Relaxed structures from a DFT study of Al(CH3CH(CH2)CH3)2 adsorbed on Al/Rh-terminated RhAl(110)

They can include metastable forms and reference structures, such as a clean host or a free molecule. Learned potentials proposed many of the starting structures, and made any amorphous part.

A slab (Al33C8H18Rh32), relaxed in rev-vdW-DF2 with the first 32 atoms held:
91
Lattice="10.3569 0 0 -3.4523 9.7646 0 0 0 25" pbc="T T F"
Rh 0.863 1.221 6
Al 3.452 1.221 6
Rh 6.042 1.221 6
Al 8.631 1.221 6
Al 0 3.662 6
Rh 2.589 3.662 6
Al 5.178 3.662 6
Rh 7.768 3.662 6
Rh -0.863 6.103 6
Al 1.726 6.103 6
Rh 4.315 6.103 6
Al 6.905 6.103 6
Al -1.726 8.544 6
Rh 0.863 8.544 6
Al 3.452 8.544 6
Rh 6.042 8.544 6
Al 0 0 8.114
Rh 2.589 0 8.114
Al 5.178 0 8.114
Rh 7.768 0 8.114
Rh -0.863 2.441 8.114
Al 1.726 2.441 8.114
Rh 4.315 2.441 8.114
Al 6.905 2.441 8.114
Al -1.726 4.882 8.114
Rh 0.863 4.882 8.114
Al 3.452 4.882 8.114
Rh 6.042 4.882 8.114
Rh -2.589 7.324 8.114
Al 0 7.324 8.114
Rh 2.589 7.324 8.114
Al 5.179 7.324 8.114
Rh 0.875 1.211 10.188
Rh 6.044 1.229 10.179
Al 8.64 1.225 10.242
Al -0.003 3.657 10.247
Rh 2.593 3.661 10.188
Rh 7.761 3.666 10.187
Rh -0.869 6.101 10.184
Rh 4.304 6.108 10.2
Al -1.731 8.537 10.245
Rh 0.866 8.541 10.186
Al 3.459 8.546 10.247
Rh 6.048 8.54 10.185
Al 3.453 1.226 10.261
Al 5.178 3.666 10.252
Al 1.723 6.099 10.254
Al 6.9 6.1 10.257
Rh 7.795 0.013 12.237
Rh 9.492 2.439 12.249
Rh 2.619 0.001 12.299
Al 5.217 0.014 12.347
Rh 4.305 2.422 12.307
Rh 0.853 4.875 12.251
Rh 6.024 4.872 12.264
Rh -2.587 7.33 12.262
Rh 2.588 7.324 12.277
Al 1.71 2.438 12.436
Al 8.62 4.867 12.444
Al -0.024 7.321 12.408
Al 5.19 7.329 12.421
Al 0.033 0.014 12.484
Al 6.9 2.445 12.476
Al 3.443 4.851 12.467
H 2.038 7.979 14.309
Al 3.608 1.02 14.486
H 6.07 0.554 15.219
H 2.626 4.027 15.247
H 1.337 1.917 15.399
H -0.257 7.819 15.358
C 1.881 8.287 15.402
C 5.119 0.035 15.454
H 4.038 8.367 15.708
C 2.381 1.949 15.767
H 4.901 3.226 15.812
H 0.782 6.435 15.788
C 0.658 7.523 15.9
H 3.321 6.76 16.011
C 3.159 7.845 16.118
C 2.743 3.393 16.153
H 4.885 0.303 16.505
C 4.197 3.511 16.614
H 2.394 1.321 16.683
H 0.742 3.902 16.869
H 4.445 4.542 16.913
H 0.49 7.739 16.969
C 1.786 3.94 17.218
H 3.096 8.081 17.193
H 4.386 2.855 17.48
H 2.023 4.983 17.481
H 1.853 3.336 18.138

A slab (Al33C8H18Rh32), relaxed in rev-vdW-DF2 with the first 32 atoms held:
91
Lattice="10.3569 0 0 -3.4523 9.7646 0 0 0 25" pbc="T T F"
Rh 0.863 1.221 6
Al 3.452 1.221 6
Rh 6.042 1.221 6
Al 8.631 1.221 6
Al 0 3.662 6
Rh 2.589 3.662 6
Al 5.178 3.662 6
Rh 7.768 3.662 6
Rh -0.863 6.103 6
Al 1.726 6.103 6
Rh 4.315 6.103 6
Al 6.905 6.103 6
Al -1.726 8.544 6
Rh 0.863 8.544 6
Al 3.452 8.544 6
Rh 6.042 8.544 6
Al 0 0 8.114
Rh 2.589 0 8.114
Al 5.178 0 8.114
Rh 7.768 0 8.114
Rh -0.863 2.441 8.114
Al 1.726 2.441 8.114
Rh 4.315 2.441 8.114
Al 6.905 2.441 8.114
Al -1.726 4.882 8.114
Rh 0.863 4.882 8.114
Al 3.452 4.882 8.114
Rh 6.042 4.882 8.114
Rh -2.589 7.324 8.114
Al 0 7.324 8.114
Rh 2.589 7.324 8.114
Al 5.179 7.324 8.114
Rh 0.868 1.217 10.191
Rh 6.033 1.225 10.178
Al 8.629 1.217 10.245
Al 0.001 3.667 10.245
Rh 2.598 3.658 10.18
Rh 7.764 3.666 10.193
Rh -0.874 6.113 10.187
Al 1.725 6.104 10.247
Rh 4.324 6.096 10.197
Rh 0.854 8.55 10.196
Al 3.453 8.543 10.248
Rh 6.051 8.535 10.185
Al 3.451 1.221 10.251
Al 5.181 3.663 10.253
Al 6.902 6.097 10.26
Al -1.723 8.549 10.259
Rh 7.757 0.002 12.248
Rh -0.864 2.442 12.25
Rh 0.873 4.883 12.246
Rh 2.581 0 12.287
Rh 4.315 2.442 12.254
Rh 6.052 4.882 12.291
Rh 2.586 7.323 12.256
Rh 7.765 7.328 12.336
Al 6.914 2.424 12.397
Al 1.713 2.458 12.397
Al -1.695 4.904 12.425
Al 3.446 4.892 12.422
Al 5.176 7.346 12.433
Al 1.734 9.755 12.412
Al 6.871 9.756 12.419
Al -0.01 7.3 12.454
H 2.472 0.141 14.326
H 6.287 4.694 14.378
Al 7.504 7.504 14.769
H 8.624 4.665 15.339
C 2.396 0.116 15.474
H 1.437 2.074 15.523
H 3.219 2.137 15.539
H 7.839 3.075 15.492
C 6.439 4.765 15.511
H 0.282 8.153 15.59
H 1.12 9.723 15.635
H 5.326 2.911 15.791
C 7.789 4.126 15.822
H 4.319 4.384 15.846
H 5.388 6.635 15.823
C -2.307 9.097 15.841
H -3.197 9.759 15.779
C 2.345 1.579 15.906
C 6.426 6.242 15.878
C 0.213 9.189 15.963
C 5.297 3.961 16.126
H 7.973 4.149 16.91
H 6.737 6.363 16.933
H -2.249 8.782 16.9
H 2.325 1.652 17.007
H 0.222 9.149 17.065
H 5.368 3.971 17.226

A slab (Al33C8H18Rh32), relaxed in rev-vdW-DF2 with the first 32 atoms held:
91
Lattice="10.3569 0 0 -3.4523 9.7646 0 0 0 25" pbc="T T F"
Rh 0.863 1.221 6
Al 3.452 1.221 6
Rh 6.042 1.221 6
Al 8.631 1.221 6
Al 0 3.662 6
Rh 2.589 3.662 6
Al 5.178 3.662 6
Rh 7.768 3.662 6
Rh -0.863 6.103 6
Al 1.726 6.103 6
Rh 4.315 6.103 6
Al 6.905 6.103 6
Al -1.726 8.544 6
Rh 0.863 8.544 6
Al 3.452 8.544 6
Rh 6.042 8.544 6
Al 0 0 8.114
Rh 2.589 0 8.114
Al 5.178 0 8.114
Rh 7.768 0 8.114
Rh -0.863 2.441 8.114
Al 1.726 2.441 8.114
Rh 4.315 2.441 8.114
Al 6.905 2.441 8.114
Al -1.726 4.882 8.114
Rh 0.863 4.882 8.114
Al 3.452 4.882 8.114
Rh 6.042 4.882 8.114
Rh -2.589 7.324 8.114
Al 0 7.324 8.114
Rh 2.589 7.324 8.114
Al 5.179 7.324 8.114
Rh 0.857 1.224 10.187
Al 3.45 1.219 10.245
Rh 6.045 1.219 10.188
Rh 2.584 3.662 10.185
Rh 7.763 3.663 10.195
Rh -0.858 6.1 10.187
Al 1.721 6.096 10.246
Rh 4.316 6.101 10.185
Al 6.91 6.103 10.246
Al -1.719 8.547 10.242
Rh 0.874 8.536 10.188
Rh 6.043 8.551 10.181
Al 8.63 1.223 10.253
Al -0.003 3.66 10.256
Al 5.177 3.66 10.252
Al 3.455 8.549 10.262
Rh 2.588 -0.001 12.246
Rh 4.309 2.441 12.249
Rh -2.568 7.333 12.24
Rh 9.48 2.43 12.264
Rh 0.867 4.89 12.263
Rh 6.042 4.882 12.268
Rh 2.614 7.329 12.3
Rh 4.302 9.745 12.307
Al 5.163 0.003 12.434
Al 1.719 2.432 12.438
Al -1.718 4.886 12.425
Al 3.436 4.887 12.43
Al 5.209 7.33 12.361
Al 10.351 0.001 12.469
Al 6.897 2.417 12.464
Al 0.03 7.336 12.48
H 5.476 5.691 14.469
Al 3.497 8.353 14.504
H 4.846 0.047 15.09
H 5.94 8.085 15.308
H 3.214 5.409 15.527
C 5.317 6.02 15.541
C 5.019 7.524 15.561
H 6.323 2.107 15.679
C 2.113 9.201 15.678
H 7.804 1.128 15.765
H 7.469 6.228 15.816
H 4.343 4.123 16.029
C 4.145 5.206 16.085
H 1.506 8.354 16.062
H 6.844 4.604 16.211
C 6.927 1.464 16.345
C 6.624 5.683 16.264
H 4.777 7.807 16.606
C 6.084 0.289 16.848
H 4.261 1.442 17.129
H 3.959 5.463 17.141
H 7.29 2.088 17.175
H 6.561 5.969 17.327
H 3.28 9.418 17.482
C 4.93 0.795 17.721
H 0.876 9.725 18.11
H 5.298 1.382 18.577

A slab (Al33C8H18Rh32), relaxed in rev-vdW-DF2 with the first 32 atoms held:
91
Lattice="10.3569 0 0 -3.4523 9.7646 0 0 0 25" pbc="T T F"
Rh 0.863 1.221 6
Al 3.452 1.221 6
Rh 6.042 1.221 6
Al 8.631 1.221 6
Al 0 3.662 6
Rh 2.589 3.662 6
Al 5.178 3.662 6
Rh 7.768 3.662 6
Rh -0.863 6.103 6
Al 1.726 6.103 6
Rh 4.315 6.103 6
Al 6.905 6.103 6
Al -1.726 8.544 6
Rh 0.863 8.544 6
Al 3.452 8.544 6
Rh 6.042 8.544 6
Al 0 0 8.114
Rh 2.589 0 8.114
Al 5.178 0 8.114
Rh 7.768 0 8.114
Rh -0.863 2.441 8.114
Al 1.726 2.441 8.114
Rh 4.315 2.441 8.114
Al 6.905 2.441 8.114
Al -1.726 4.882 8.114
Rh 0.863 4.882 8.114
Al 3.452 4.882 8.114
Rh 6.042 4.882 8.114
Rh -2.589 7.324 8.114
Al 0 7.324 8.114
Rh 2.589 7.324 8.114
Al 5.179 7.324 8.114
Rh 0.852 1.227 10.185
Al 3.449 1.219 10.246
Rh 6.047 1.217 10.193
Rh 2.584 3.666 10.193
Al 5.181 3.664 10.247
Rh 7.779 3.655 10.185
Rh -0.856 6.098 10.196
Rh 4.308 6.109 10.179
Al 6.905 6.102 10.248
Al -1.727 8.546 10.248
Rh 0.87 8.538 10.179
Rh 6.034 8.55 10.197
Al 8.625 1.215 10.257
Al 0.005 3.668 10.257
Al 1.726 6.101 10.252
Al 3.453 8.546 10.253
Rh 6.035 4.89 12.248
Rh -0.857 9.757 12.248
Rh 7.766 0.01 12.29
Rh -0.863 2.442 12.326
Rh 4.315 2.441 12.254
Rh 0.864 4.874 12.29
Rh -2.589 7.324 12.255
Rh 2.589 7.324 12.254
Al 0.024 0.016 12.442
Al 5.162 0.008 12.405
Al 1.725 2.408 12.43
Al 6.906 2.475 12.429
Al 3.469 4.875 12.405
Al 8.606 4.867 12.441
Al -0.011 7.33 12.411
Al 5.189 7.318 12.412
H 7.626 0.053 14.361
H 0.993 4.847 14.36
Al -0.861 2.445 14.772
C 7.658 0.151 15.504
C 0.956 4.751 15.503
H 5.498 0.456 15.592
H 3.119 4.475 15.603
H -1.109 5.481 15.565
H 6.26 9.159 15.577
H 7.151 2.249 15.704
H 1.488 2.659 15.701
H 2.602 6.182 15.661
H 0.118 6.764 15.684
H 5.016 7.892 15.692
H 2.54 8.507 15.658
C 8.035 1.591 15.838
C 0.597 3.306 15.837
C 2.346 5.16 15.988
C -0.115 5.728 15.979
C 5.262 8.925 15.986
C 2.808 9.526 15.983
H 8.3 1.658 16.911
H 0.334 3.235 16.91
H 2.391 5.129 17.09
H -0.196 5.697 17.078
H 5.337 8.956 17.086
H 2.758 9.561 17.085
